Computed properties of CsTl2OCl (P4/mbm)

CsTl2OCl was modelled from RbK2OCl (P4/mbm; itself a constructed crystal) by replacing Rb by Cs, then replacing K by Tl.

VASP relaxed the cell in PBEsol, with PBE PAW potentials (O, Cl, Cs_sv, Tl_d), a 520 eV cutoff, Gaussian smearing of 0.1 eV. That geometry also served for the hybrid HSE06 (VASP). A copy was also relaxed with the machine-learned potential MACE-MPA-0 and GAM (VASP).

Computing times, on virtual CPUs of a shared Intel Xeon server
Method | k-points | One run
PBEsol (VASP) | 5×5×6 | not given
GAM (VASP) | 5×5×6 | not given
r2SCAN (GPAW) | 5×5×6 | 5.3 min on 8 CPUs
HSE06 (VASP) | 6×6×6 | not given
MACE-MPA-0 | n/a | under 1 s on 1 CPU
One run is the wall time to compute the 10-atom cell from scratch, at fixed geometry with those k-points, plus any analysis of its bands, orbitals and charges, which differs between methods. HSE06 (VASP) takes its exact exchange from every second k-point along each axis.

A machine-learned potential finds that this structure, once disturbed, distorts and gains at least 110 meV per atom. HSE06 tends to make a metal's bands too wide and its moments too large, so a GGA is often nearer to measurement. GAM is a nonseparable gradient functional of the Minnesota family, made for molecules, including those with transition metals. The density of states is a broadened average over interpolated bands, and can be 20% or more from the value at the Fermi level itself.

Property | Method and value
Formation energy (eV/atom) | PBEsol gives −0.929, MACE-MPA-0 gives −0.982, GAM gives −0.904
Volume per atom (Å³) | PBEsol gives 28.75, MACE-MPA-0 gives 31.84, GAM gives 33.49
Density of states within 0.4 eV of E_F (states/eV per atom) | PBEsol gives 0.12, HSE06 gives 0.07, GAM gives 0.13

It has no band gap in PBEsol, and the states at the Fermi level are mainly O p and Tl s. It has none in HSE06 either.

At 0 K, local-orbital LDA in the program SIESTA finds it unstable, with imaginary vibration at the zone centre (down to 225i cm⁻¹).

data_CsTl2OCl
_symmetry_space_group_name_H-M 'P4/mbm'
_symmetry_Int_Tables_number 127
_cell_length_a 6.772
_cell_length_b 6.772
_cell_length_c 6.269
_cell_angle_alpha 90
_cell_angle_beta 90
_cell_angle_gamma 90
loop_
_atom_site_label
_atom_site_fract_x
_atom_site_fract_y
_atom_site_fract_z
O1 0 0 0.5
Cl1 0 0.5 0
Tl1 0.3371 0.1629 0.5
Cs1 0 0 0